Relaxed point defects in Sr4Ti3O10 (I4/mmm)

Each is one defect in a periodic cell, named by the atoms that it adds and removes. Nearby atoms may have rearranged, and its site needn't be the most stable one. Unless it was free, the lattice is the bulk crystal's, which may come from another functional.

Na in place of one Sr atom (NaO50Sr19Ti15, charge +1), loosely relaxed in r2SCAN:
85
Lattice="7.8094 3.9047 0 3.9047 -7.8094 0 1.9524 1.9524 -14.0727" pbc="T T T"
O 5.862 -3.936 -14.063
O 5.851 -0.022 -14.064
O 7.826 -1.959 -14.002
Ti 9.773 -1.949 -14.04
O 9.753 0 -14.021
O 7.784 1.942 -14.032
Sr 7.836 -3.882 -12.215
Sr 3.944 -0.042 -12.229
Sr 7.798 0.015 -12.172
Sr 11.688 0.071 -12.21
Sr 7.769 3.839 -12.223
O 5.787 -5.925 -12.138
O 5.814 -2.018 -12.119
O 9.921 -1.968 -12.118
O 5.772 1.966 -12.124
O 9.798 2.073 -12.1
Ti 5.856 -5.857 -10.373
O 7.847 -1.92 -10.274
O 9.808 -3.888 -10.208
O 3.914 -1.92 -10.151
Ti 5.87 -1.938 -10.185
O 5.863 0.007 -10.238
O 9.815 0.02 -10.231
Ti 5.855 1.953 -10.192
O 7.817 1.961 -10.239
Ti 9.772 1.983 -10.152
O 5.872 -3.945 -10.068
Ti 9.809 -1.909 -10.138
O 3.856 1.969 -10.056
O 11.8 -1.932 -9.908
O 9.772 3.98 -9.922
Sr 7.918 -3.775 -8.508
Sr 3.878 -3.802 -8.357
Sr 4.01 -0.014 -8.366
Sr 7.814 0.014 -8.402
Sr 7.732 3.799 -8.388
O 5.894 -1.875 -8.234
O 9.702 -1.91 -8.212
O 5.924 1.926 -8.231
O 9.729 1.875 -8.198
O 6.891 -4.776 -6.667
O 7.879 -3.862 -5.994
O 3.743 -3.846 -5.891
O 3.955 -0.17 -5.903
O 7.814 -0.023 -5.912
O 7.734 3.849 -5.937
Sr 5.854 -2.088 -5.753
Sr 5.72 1.936 -5.751
Sr 9.761 -1.936 -5.726
Sr 9.727 1.929 -5.727
Na 5.742 -5.978 -5.313
Ti 7.769 3.877 -4.058
Ti 3.881 -3.939 -4.014
O 5.834 -3.935 -3.956
O 7.786 -1.999 -3.971
Ti 3.868 -0.054 -4.036
Ti 7.762 -0.028 -4.015
O 3.841 -5.886 -3.931
O 9.708 -3.933 -3.946
O 1.917 -0.065 -3.933
O 5.83 -0.039 -3.919
O 9.722 -0.018 -3.856
O 3.879 1.922 -3.93
O 7.751 1.923 -3.92
Ti 7.758 -3.956 -3.828
O 3.881 -1.992 -3.847
Sr 5.834 -5.898 -1.985
O 7.751 -3.898 -1.97
Sr 1.939 -1.987 -2.011
Sr 5.815 -1.955 -1.972
Sr 9.739 -1.94 -1.996
O 7.748 -0.055 -1.951
Sr 5.835 1.899 -1.998
O 7.802 3.91 -2.004
O 3.945 -3.961 -1.942
O 3.889 -0.008 -1.95
Ti 7.787 3.889 -0.165
Ti 3.908 -3.929 -0.06
O 9.754 -3.907 -0.089
Ti 3.874 -0.017 -0.068
Ti 7.793 0.003 -0.063
O 7.786 1.947 -0.067
O 7.793 -5.856 -0.01
O 1.92 -0.021 -0.016
O 9.755 -0.014 -0.036

Na in place of one Sr atom (NaO50Sr19Ti15, charge +3), loosely relaxed in r2SCAN:
85
Lattice="7.8094 3.9047 0 3.9047 -7.8094 0 1.9524 1.9524 -14.0727" pbc="T T T"
O 7.79 1.943 -14.056
O 7.82 -1.961 -14.037
Ti 9.776 -1.944 -14.03
O 9.754 -0.003 -14.029
O 5.809 -5.916 -12.151
Sr 7.84 -3.876 -12.203
Sr 3.937 -0.035 -12.214
Sr 7.804 0.015 -12.154
Sr 11.695 0.065 -12.19
Sr 7.775 3.846 -12.213
O 5.826 -2.011 -12.136
O 9.883 -1.966 -12.124
O 5.776 1.962 -12.141
O 9.787 2.062 -12.12
Ti 5.861 -5.853 -10.382
O 7.839 -1.916 -10.263
O 9.804 -3.89 -10.222
O 3.912 -1.92 -10.172
Ti 5.872 -1.933 -10.165
O 5.856 0.008 -10.243
O 9.809 0.019 -10.234
Ti 5.859 1.952 -10.174
O 7.816 1.963 -10.239
O 5.869 -3.943 -10.081
Ti 9.813 -1.906 -10.13
O 3.856 1.969 -10.062
Ti 9.772 1.986 -10.137
O 11.792 -1.931 -9.942
O 9.769 3.979 -9.947
Sr 7.915 -3.774 -8.528
Sr 3.892 -3.808 -8.364
Sr 3.999 -0.003 -8.366
Sr 7.813 0.017 -8.397
Sr 7.741 3.813 -8.382
O 5.884 -1.883 -8.234
O 9.704 -1.919 -8.214
O 5.921 1.944 -8.239
O 9.746 1.874 -8.21
O 6.915 -4.872 -6.69
O 7.792 -3.948 -6.014
O 3.783 -3.855 -5.883
O 3.944 -0.146 -5.887
O 7.795 0.004 -5.907
O 7.76 3.86 -5.923
Sr 5.82 -2.024 -5.738
Sr 9.778 -1.931 -5.726
Sr 5.778 1.903 -5.744
Sr 9.731 1.942 -5.726
Na 5.724 -5.993 -5.295
Ti 7.779 3.876 -4.052
Ti 3.894 -3.941 -3.993
O 9.694 -3.942 -4.007
O 7.785 -2.015 -4.025
Ti 3.861 -0.036 -4.01
Ti 7.773 -0.024 -4.01
O 3.842 -5.884 -3.906
O 5.835 -3.929 -3.937
O 3.88 -1.983 -3.857
O 1.912 -0.061 -3.904
O 5.832 -0.037 -3.91
O 9.728 -0.022 -3.883
O 3.877 1.922 -3.908
O 7.752 1.922 -3.907
Ti 7.764 -3.955 -3.808
Sr 5.834 -5.897 -1.969
O 3.92 -3.935 -1.95
O 7.783 -3.885 -1.968
Sr 1.935 -1.987 -2.006
Sr 5.81 -1.949 -1.954
Sr 9.746 -1.939 -1.983
O 7.774 -0.082 -1.965
O 3.891 -0.016 -1.953
Sr 5.847 1.897 -1.985
O 7.754 3.903 -2.002
Ti 7.784 3.889 -0.156
O 9.752 -3.911 -0.055
O 7.791 1.941 -0.085
O 3.903 -5.88 -0.019
O 7.791 -5.858 -0.024
Ti 3.911 -3.924 -0.04
O 3.896 -1.968 0.001
O 1.918 -0.016 -0.039
Ti 3.874 -0.013 -0.047
Ti 7.796 0 -0.042
O 9.753 -0.012 -0.029

Na in place of one Sr atom (NaO50Sr19Ti15, charge +2, atomic moments summing to 0.8 μB), loosely relaxed in r2SCAN:
85
Lattice="7.8094 3.9047 0 3.9047 -7.8094 0 1.9524 1.9524 -14.0727" pbc="T T T"
O 5.85 -0.018 -14.061
O 7.827 -1.959 -14.02
Ti 9.774 -1.949 -14.003
O 9.755 -0.003 -14.01
O 7.788 1.941 -14.043
Sr 7.83 -3.884 -12.213
Sr 3.938 -0.039 -12.222
Sr 7.796 0.015 -12.164
Sr 11.696 0.072 -12.202
Sr 7.769 3.835 -12.209
O 5.802 -5.921 -12.148
O 5.826 -2.016 -12.117
O 9.905 -1.968 -12.106
O 5.763 1.962 -12.119
O 9.788 2.066 -12.105
Ti 5.855 -5.858 -10.383
O 7.846 -1.919 -10.268
O 9.805 -3.888 -10.212
O 3.915 -1.92 -10.165
Ti 5.868 -1.935 -10.18
O 5.862 0.003 -10.215
O 9.81 0.019 -10.224
Ti 5.858 1.951 -10.18
O 7.81 1.951 -10.22
O 5.866 -3.948 -10.071
Ti 9.812 -1.906 -10.129
Ti 9.768 1.982 -10.146
O 3.849 1.962 -10.049
O 11.798 -1.929 -9.919
O 9.766 3.98 -9.945
Sr 7.922 -3.766 -8.573
Sr 3.869 -3.783 -8.368
Sr 4.007 -0.035 -8.377
Sr 7.815 0.001 -8.392
Sr 7.727 3.795 -8.385
O 5.899 -1.914 -8.213
O 9.7 -1.93 -8.2
O 9.741 1.894 -8.2
O 5.889 1.951 -8.212
O 6.871 -4.835 -6.665
O 7.746 -3.992 -6.062
O 3.809 -3.871 -5.899
O 3.929 -0.099 -5.9
O 7.792 0.022 -5.909
O 7.793 3.864 -5.922
Sr 5.792 -1.971 -5.713
Sr 9.805 -1.899 -5.718
Sr 5.833 1.857 -5.713
Sr 9.734 1.944 -5.721
Na 5.693 -6.025 -5.262
O 7.79 -2.025 -4.069
Ti 3.902 -3.933 -3.993
O 5.847 -3.931 -3.952
O 9.687 -3.945 -4.048
Ti 3.854 -0.022 -3.997
Ti 7.781 -0.031 -3.992
Ti 7.77 3.877 -4.035
O 3.837 -5.885 -3.901
O 3.881 -1.977 -3.884
O 1.913 -0.062 -3.885
O 5.834 -0.044 -3.914
O 9.735 -0.021 -3.882
O 3.877 1.936 -3.916
O 7.759 1.92 -3.903
Ti 7.763 -3.95 -3.772
Sr 5.821 -5.896 -1.95
O 7.789 -3.867 -1.959
Sr 1.943 -1.99 -1.992
Sr 9.758 -1.927 -1.963
O 7.766 -0.102 -1.967
O 3.897 -0.01 -1.952
Sr 5.842 1.882 -1.966
O 7.739 3.903 -2.006
O 3.942 -3.933 -1.95
Sr 5.803 -1.943 -1.939
Ti 7.778 3.884 -0.161
O 9.752 -3.914 -0.055
Ti 3.871 -0.016 -0.052
O 7.789 1.939 -0.083
O 3.907 -5.885 -0.005
O 7.79 -5.855 -0.018
Ti 3.907 -3.922 -0.048
O 1.916 -0.02 -0.039
Ti 7.794 -0.005 -0.044
O 9.757 -0.013 -0.034

Na in place of one Sr atom (NaO100Sr39Ti30, charge -1), relaxed in r2SCAN:
170
Lattice="11.7141 -3.9047 0 -3.9047 -11.7141 0 1.9524 1.9524 -14.0727" pbc="T T T"
Sr 3.902 -11.712 -12.161
Sr 7.817 -11.716 -12.157
Sr -0.001 -7.811 -12.161
Sr 3.902 -7.81 -12.161
Sr 7.813 -7.81 -12.16
Sr 0.001 -3.908 -12.162
Sr 3.903 -3.907 -12.16
Sr 7.811 -3.903 -12.157
Sr 11.72 -3.898 -12.157
Sr 3.903 0.009 -12.158
O -1.953 -9.761 -12.133
O 1.956 -9.762 -12.129
O 5.859 -9.762 -12.126
O 9.763 -9.757 -12.129
O 1.954 -5.856 -12.129
O 5.857 -5.858 -12.127
O 9.766 -5.856 -12.125
O 1.953 -1.953 -12.126
O 5.856 -1.949 -12.125
O 9.762 -1.95 -12.126
O 7.808 -13.666 -10.177
O 1.953 -11.713 -10.167
O 5.859 -11.713 -10.165
O 9.762 -11.71 -10.179
O 0.003 -9.761 -10.178
O 3.905 -9.762 -10.173
O 7.81 -9.761 -10.168
O 1.953 -7.808 -10.168
O 5.859 -7.808 -10.173
O 9.764 -7.809 -10.173
O 0.001 -5.856 -10.168
O 3.907 -5.857 -10.174
O 7.81 -5.855 -10.174
O 11.715 -5.854 -10.165
O 1.953 -3.902 -10.173
O 5.857 -3.904 -10.174
O 9.764 -3.904 -10.166
O 7.812 -1.951 -10.172
O 3.906 -1.95 -10.166
O 1.954 -0.001 -10.177
Ti -1.951 -9.76 -10.122
Ti 1.95 -9.76 -10.146
Ti 5.859 -9.764 -10.137
Ti 9.763 -9.764 -10.146
Ti 1.951 -5.858 -10.142
Ti 5.858 -5.857 -10.142
Ti 9.766 -5.855 -10.136
Ti 9.766 -1.951 -10.14
Ti 1.953 -1.948 -10.14
Ti 5.856 -1.949 -10.136
Sr 3.905 -11.712 -8.382
Sr 7.828 -11.731 -8.366
Sr -0.015 -7.823 -8.368
Sr 3.905 -7.809 -8.385
Sr 7.811 -7.809 -8.385
Sr 0.001 -3.906 -8.383
Sr 3.905 -3.904 -8.385
Sr 7.811 -3.905 -8.384
Sr 11.734 -3.886 -8.364
Sr 3.89 0.02 -8.366
O -1.953 -9.759 -8.201
O 1.95 -9.761 -8.188
O 5.85 -9.752 -8.189
O 9.762 -9.763 -8.188
O 5.857 -5.855 -8.187
O 9.752 -5.865 -8.189
O 1.963 -5.847 -8.191
O 5.868 -1.962 -8.189
O 9.764 -1.952 -8.185
O 1.954 -1.949 -8.185
O 0.081 -11.795 -5.908
O 3.908 -11.712 -5.908
O 7.736 -11.635 -5.908
O 3.904 -7.805 -5.907
O 7.808 -7.811 -5.907
O 0.081 -7.732 -5.908
O 11.636 -3.982 -5.906
O 0.002 -3.903 -5.908
O 3.91 -3.901 -5.907
O 7.814 -3.906 -5.907
Sr 5.861 -13.662 -5.711
Sr 1.953 -9.763 -5.713
Sr 5.858 -9.762 -5.704
Sr 9.766 -9.762 -5.712
Na -1.957 -9.742 -5.706
Sr 1.952 -5.854 -5.705
Sr 5.858 -5.855 -5.704
Sr 9.764 -5.856 -5.703
Sr 5.859 -1.95 -5.704
Sr 1.952 -1.948 -5.711
Ti -0.016 -11.691 -4.008
Ti 3.906 -11.713 -3.955
Ti 7.828 -11.732 -4.005
Ti -0.019 -7.825 -4.006
Ti 3.896 -7.805 -3.954
Ti 7.808 -7.818 -3.954
Ti 0.002 -3.902 -3.955
Ti 3.909 -3.892 -3.954
Ti 7.822 -3.906 -3.954
Ti 11.737 -3.884 -4.005
O 7.796 -13.667 -3.945
O 1.959 -11.71 -3.903
O 5.854 -11.716 -3.903
O 0.016 -9.76 -3.947
O 3.908 -9.758 -3.921
O 7.812 -9.757 -3.903
O -1.952 -7.794 -3.945
O 1.957 -7.809 -3.903
O 5.857 -7.805 -3.92
O 9.761 -7.807 -3.922
O -0.001 -5.852 -3.904
O 3.908 -5.855 -3.92
O 7.809 -5.857 -3.92
O 1.956 -3.905 -3.922
O 5.86 -3.906 -3.92
O 9.759 -3.901 -3.902
O 0.003 -1.956 -3.903
O 3.905 -1.955 -3.902
O 7.809 -1.953 -3.922
O 1.955 -0.014 -3.945
Sr 5.869 -13.665 -1.956
O -0.009 -11.701 -1.973
O 3.907 -11.713 -1.961
O 7.822 -11.723 -1.973
Sr -1.952 -9.761 -1.989
Sr 1.944 -9.762 -1.956
Sr 5.868 -9.771 -1.953
Sr 9.766 -9.769 -1.956
O -0.011 -7.821 -1.972
O 3.916 -7.808 -1.963
O 7.811 -7.799 -1.963
Sr 1.943 -5.866 -1.954
Sr 9.775 -5.844 -1.954
O 0.001 -3.905 -1.962
O 3.905 -3.913 -1.963
O 7.8 -3.903 -1.964
O 11.728 -3.892 -1.972
Sr 1.951 -1.941 -1.956
Sr 5.848 -1.94 -1.954
Sr 5.858 -5.855 -1.945
O 3.906 -13.665 -0.009
O 7.81 -13.663 -0.009
O -1.95 -11.712 -0.009
Ti -0.002 -11.71 -0.034
O 1.953 -11.713 -0.013
Ti 3.906 -11.714 -0.016
O 5.859 -11.712 -0.013
Ti 7.814 -11.716 -0.032
O 0.002 -9.761 -0.007
O 3.908 -9.761 -0.008
O 7.812 -9.759 -0.016
O -1.951 -7.808 -0.008
Ti -0.002 -7.812 -0.031
O 1.954 -7.81 -0.016
Ti 3.906 -7.81 -0.016
O 5.86 -7.807 -0.006
Ti 7.813 -7.807 -0.015
O 9.764 -7.807 -0.009
O 0.002 -5.857 -0.013
O 3.906 -5.857 -0.006
O 7.811 -5.854 -0.007
Ti 0.001 -3.903 -0.018
O 1.953 -3.904 -0.009
Ti 3.904 -3.904 -0.015
O 5.857 -3.904 -0.007
Ti 7.81 -3.902 -0.016
O 9.761 -3.903 -0.018
O 0.002 -1.952 -0.014
O 3.905 -1.952 -0.017
Ti 0.004 0.004 -0.026

P in place of one O atom (O49PSr20Ti15, charge -1), loosely relaxed in r2SCAN:
85
Lattice="7.8094 3.9047 0 3.9047 -7.8094 0 1.9524 1.9524 -14.0727" pbc="T T T"
O 5.859 -5.848 -12.198
Sr 7.826 -3.895 -12.154
O 5.856 -1.91 -12.151
Sr 3.917 -0.015 -12.161
Sr 11.707 0.015 -12.161
O 5.905 1.956 -12.152
Sr 7.798 3.892 -12.162
O 9.719 -1.953 -12.149
Sr 7.815 0.001 -12.143
O 9.766 1.906 -12.146
O 5.863 -3.88 -10.292
O 11.691 -1.949 -10.297
O 3.928 1.948 -10.296
O 9.759 3.883 -10.298
Ti 5.859 -5.86 -10.231
O 9.764 -3.906 -10.181
O 3.906 -1.95 -10.189
Ti 5.873 -1.982 -10.154
O 7.807 -1.945 -10.195
Ti 9.793 -1.937 -10.154
O 5.87 0.003 -10.199
O 9.756 -0.003 -10.194
Ti 5.828 1.935 -10.158
O 7.813 1.947 -10.193
Ti 9.751 1.98 -10.157
Sr 3.835 -3.832 -8.366
Sr 7.877 -3.831 -8.364
Sr 3.982 -0.071 -8.367
Sr 7.812 -0.002 -8.404
Sr 7.751 3.834 -8.363
O 5.882 -1.953 -8.203
O 9.769 -1.927 -8.203
O 5.858 1.928 -8.206
O 9.74 1.958 -8.201
P 5.864 -5.857 -7.952
O 7.811 -0.005 -5.898
O 3.82 -3.784 -5.842
O 7.93 -3.822 -5.84
O 3.994 -0.121 -5.842
O 7.686 3.815 -5.841
Sr 5.873 -1.991 -5.71
Sr 9.795 -1.936 -5.708
Sr 5.818 1.935 -5.711
Sr 9.751 1.993 -5.709
Sr 5.853 -5.857 -5.355
O 3.869 -5.855 -3.89
Ti 3.874 -3.873 -3.922
O 5.862 -3.871 -3.888
Ti 7.845 -3.87 -3.92
O 7.836 -1.938 -3.873
O 1.953 -0.036 -3.89
Ti 3.937 -0.03 -3.922
O 5.874 -0.025 -3.877
Ti 7.81 0.001 -3.944
O 9.749 0.027 -3.884
O 7.783 1.938 -3.88
O 3.941 1.951 -3.896
Ti 7.781 3.874 -3.928
O 9.766 -3.906 -3.81
O 3.906 -1.951 -3.813
O 3.888 -3.916 -1.952
O 7.789 -3.911 -1.95
O 3.918 0.027 -1.952
O 7.821 -0.002 -1.951
O 7.829 3.894 -1.952
Sr 5.863 -5.854 -1.881
Sr 5.868 -1.96 -1.924
Sr 1.947 -1.949 -1.926
Sr 9.768 -1.938 -1.926
Sr 5.847 1.939 -1.925
O 3.907 -5.853 -0.021
O 7.808 -5.854 -0.009
O 1.954 -3.905 -0.005
Ti 3.907 -3.903 -0.005
O 5.849 -3.909 -0.027
Ti 7.814 -3.899 -0.004
O 9.758 -3.907 -0.023
O 7.811 -1.959 -0.025
O 3.907 -1.946 -0.034
O 1.965 0.004 -0.016
Ti 3.91 -0.005 -0.005
O 5.866 0.002 -0.023
Ti 7.809 0 -0.011
O 7.814 1.946 -0.007
Ti 7.811 3.902 -0.021

P in place of one O atom (O49PSr20Ti15, charge +1), loosely relaxed in r2SCAN:
85
Lattice="7.8094 3.9047 0 3.9047 -7.8094 0 1.9524 1.9524 -14.0727" pbc="T T T"
O 7.804 -1.956 -14.057
O 11.713 -1.958 -14.061
O 7.817 1.952 -14.066
O 5.866 -0.02 -13.959
O 9.759 3.93 -13.928
O 5.871 -5.54 -12.174
Sr 7.874 -3.878 -12.203
Sr 3.96 -0.078 -12.202
Sr 7.821 -0.003 -12.18
Sr 11.655 0.013 -12.218
Sr 7.751 3.853 -12.215
O 5.836 -2.208 -12.058
O 9.711 -1.933 -12.125
O 9.778 1.887 -12.113
O 5.904 1.991 -12.129
Ti 5.862 -5.976 -10.406
O 11.708 -1.975 -10.321
O 5.884 -0.047 -10.275
O 3.925 1.9 -10.305
O 9.779 3.887 -10.315
O 9.792 -3.913 -10.173
O 7.779 -2.068 -10.164
O 3.917 -2.045 -10.151
Ti 9.799 -1.937 -10.185
O 9.695 -0.011 -10.164
Ti 9.728 1.925 -10.196
Ti 5.829 1.987 -10.181
O 7.811 1.95 -10.199
Ti 5.866 -1.878 -10.084
O 5.866 -4.259 -9.409
Sr 3.95 -0.003 -8.39
Sr 7.781 0.039 -8.378
Sr 7.793 3.885 -8.405
Sr 3.639 -3.761 -8.289
Sr 8.076 -3.756 -8.292
O 9.803 -1.905 -8.204
O 5.873 -1.779 -8.165
O 5.866 1.908 -8.222
O 9.717 2.054 -8.197
P 5.864 -5.423 -8.088
O 3.87 0.005 -5.874
O 7.841 -0.017 -5.889
O 7.795 3.935 -5.873
O 3.775 -3.807 -5.818
O 7.954 -3.782 -5.822
Sr 5.856 -1.974 -5.712
Sr 9.811 -1.914 -5.685
Sr 5.813 1.954 -5.715
Sr 9.746 1.996 -5.692
Sr 5.845 -5.869 -5.44
Ti 7.811 0.011 -3.969
O 7.782 1.962 -3.959
Ti 3.883 -3.87 -3.921
O 5.863 -3.88 -3.927
Ti 7.836 -3.866 -3.936
O 3.908 -1.923 -3.883
O 1.947 -0.006 -3.854
Ti 3.92 -0.015 -3.942
O 5.855 0.01 -3.927
O 3.922 1.973 -3.881
Ti 7.786 3.886 -3.95
O 3.895 -5.836 -3.833
O 9.778 -3.88 -3.83
O 7.804 -1.917 -3.832
O 9.742 0.022 -3.829
Sr 5.833 1.94 -1.952
Sr 5.879 -5.852 -1.922
O 7.79 -3.898 -1.935
O 3.926 -3.804 -1.936
Sr 1.963 -1.959 -1.941
Sr 5.857 -1.952 -1.935
Sr 9.755 -1.928 -1.948
O 3.928 -0.026 -1.932
O 7.782 0.101 -1.928
O 7.814 3.802 -1.949
O 3.908 -5.854 -0.183
Ti 7.813 3.9 -0.086
O 7.803 -5.857 -0.007
O 1.957 -3.896 -0.004
Ti 3.917 -3.946 -0.015
Ti 7.817 -3.899 -0.034
O 7.814 -1.94 -0.03
O 1.958 -0.016 -0.002
Ti 3.903 -0.026 -0.015
Ti 7.801 0.014 -0.038

P in place of one O atom (O49PSr20Ti15, charge +3), loosely relaxed in r2SCAN:
85
Lattice="7.8094 3.9047 0 3.9047 -7.8094 0 1.9524 1.9524 -14.0727" pbc="T T T"
O 11.747 1.849 -14.055
O 7.855 1.892 -14.06
O 7.852 -2.092 -14.049
Ti 9.716 -1.969 -14.024
Ti 5.845 -1.914 -14.03
O 9.797 -0.052 -13.99
O 5.978 3.884 -14.046
O 11.967 -2.004 -13.647
O 5.877 -4.201 -13.548
P 5.351 -5.445 -12.607
O 5.812 1.923 -12.165
O 9.708 2.102 -12.151
O 5.839 -1.901 -12.089
O 9.758 -1.94 -12.058
Sr 3.934 0.001 -12.109
Sr 7.768 0.011 -12.081
Sr 7.679 3.738 -12.059
Sr 7.941 -3.781 -12.035
Sr 11.41 0.344 -11.966
O 3.791 2.008 -10.303
O 9.717 -3.872 -10.152
O 5.793 0.047 -10.156
O 7.731 1.99 -10.152
O 9.649 4.019 -10.23
O 5.799 -3.852 -10.089
O 3.829 -1.85 -10.144
Ti 5.842 -1.916 -10.087
O 7.76 -1.901 -10.147
Ti 9.751 -1.894 -10.076
O 9.686 0.086 -10.144
Ti 5.777 1.961 -10.11
Ti 9.683 2.06 -10.083
O 11.657 -1.875 -9.993
Ti 5.79 -5.782 -9.928
Sr 7.771 0.027 -8.359
Sr 7.722 3.907 -8.358
Sr 3.833 -3.786 -8.335
Sr 7.802 -3.836 -8.346
Sr 3.89 0.013 -8.342
O 5.81 -1.883 -8.161
O 5.725 1.979 -8.204
O 9.709 2.066 -8.186
O 5.901 -5.839 -8.114
O 9.664 -1.911 -8.15
O 7.77 -3.944 -5.896
O 3.953 -3.837 -5.892
O 3.899 -0.047 -5.868
O 7.864 0.031 -5.893
O 7.857 3.797 -5.933
Sr 5.93 -5.882 -5.681
Sr 5.863 -1.971 -5.694
Sr 9.754 -1.934 -5.714
Sr 5.853 1.908 -5.722
Sr 9.781 1.937 -5.699
O 3.958 -5.877 -4.096
Ti 7.831 3.877 -4.052
Ti 3.955 -3.976 -3.999
Ti 7.861 -3.915 -4.001
O 9.78 -3.95 -4.026
O 7.842 -1.99 -3.953
O 5.898 -0.016 -3.957
Ti 7.82 -0.012 -3.979
O 1.976 -0.048 -3.854
Ti 3.922 -0.045 -3.946
O 9.812 -0.038 -3.897
O 3.928 1.926 -3.891
O 5.902 -3.939 -3.832
O 3.961 -2 -3.836
O 7.849 1.932 -3.816
O 11.54 -3.626 -2.099
Sr 2.139 -2.15 -2.061
Sr 5.961 -5.827 -2.024
Sr 5.899 -2.002 -1.99
Sr 9.723 -1.94 -2.006
O 7.806 -0.173 -1.973
O 4.047 -0.011 -1.964
Sr 5.841 1.885 -2.05
O 3.931 -4.151 -1.867
O 7.997 -3.915 -1.857
Ti 0.309 -0.285 -0.465
O 7.926 1.844 -0.338
O 2.075 -0.083 -0.241
O 3.97 -2.033 -0.056
Ti 7.813 -0.085 -0.065
Ti 4.011 0.018 -0.042

P in place of one O atom (O49PSr20Ti15, atomic moments summing to 0.5 μB), loosely relaxed in r2SCAN:
85
Lattice="7.8094 3.9047 0 3.9047 -7.8094 0 1.9524 1.9524 -14.0727" pbc="T T T"
O 9.76 -3.903 -14.066
O 11.721 -1.948 -14.062
O 9.753 3.905 -14.064
O 7.8 1.952 -14.034
O 5.948 -5.849 -12.197
Sr 7.83 -3.888 -12.172
Sr 3.918 -0.025 -12.177
Sr 7.802 0.005 -12.156
Sr 11.685 0.038 -12.188
Sr 7.764 3.867 -12.182
O 5.857 -1.903 -12.146
O 9.743 -1.945 -12.134
O 5.768 1.948 -12.119
O 9.777 1.901 -12.141
Ti 5.817 -5.861 -10.35
O 5.834 -3.883 -10.3
O 11.711 -1.948 -10.264
O 9.717 3.886 -10.301
O 9.749 -3.906 -10.183
Ti 5.863 -1.985 -10.171
O 3.894 -1.942 -10.188
O 7.808 -1.939 -10.194
Ti 9.771 -1.936 -10.165
O 5.844 0.003 -10.182
O 9.749 -0.005 -10.19
O 7.786 1.933 -10.225
Ti 9.745 1.977 -10.179
Ti 5.826 1.931 -10.137
O 3.856 1.95 -10.057
Sr 3.836 -3.82 -8.394
Sr 7.913 -3.775 -8.36
Sr 3.996 -0.123 -8.361
Sr 7.812 0.009 -8.394
Sr 7.746 3.815 -8.398
O 5.878 -1.965 -8.211
O 9.793 -1.922 -8.201
O 5.923 1.93 -8.189
O 9.736 1.956 -8.214
P 5.932 -5.853 -7.947
O 3.851 -3.842 -5.855
O 7.816 -0.022 -5.887
O 7.739 3.876 -5.863
O 7.919 -3.817 -5.837
O 3.993 -0.113 -5.841
Sr 5.872 -1.997 -5.707
Sr 9.794 -1.933 -5.707
Sr 5.823 1.943 -5.714
Sr 9.769 1.98 -5.712
Sr 5.871 -5.851 -5.322
Ti 7.811 0.001 -3.952
Ti 7.788 3.878 -3.954
O 3.877 -5.855 -3.875
Ti 3.884 -3.88 -3.921
O 5.87 -3.868 -3.874
Ti 7.85 -3.87 -3.924
O 7.84 -1.939 -3.853
O 1.957 -0.039 -3.881
Ti 3.942 -0.032 -3.928
O 5.879 -0.022 -3.88
O 9.757 0.023 -3.879
O 3.948 1.948 -3.891
O 7.792 1.946 -3.911
O 9.774 -3.906 -3.831
O 3.91 -1.957 -3.825
O 7.814 3.888 -1.962
Sr 5.876 -5.846 -1.891
O 3.899 -3.917 -1.947
O 7.813 -3.92 -1.94
Sr 1.953 -1.958 -1.938
Sr 5.867 -1.957 -1.921
Sr 9.762 -1.929 -1.93
O 3.937 0.019 -1.945
O 7.8 0.022 -1.939
Sr 5.84 1.934 -1.932
O 1.954 0.001 -0.067
Ti 7.809 3.9 -0.087
O 3.903 -5.856 -0.011
Ti 3.908 -3.904 -0.011
O 5.855 -3.911 -0.011
Ti 7.815 -3.897 -0.01
O 7.807 -1.956 -0.029
O 3.904 -1.946 -0.027
Ti 3.893 -0.008 -0.014
Ti 7.803 0.008 -0.018
O 9.76 0.003 -0.005
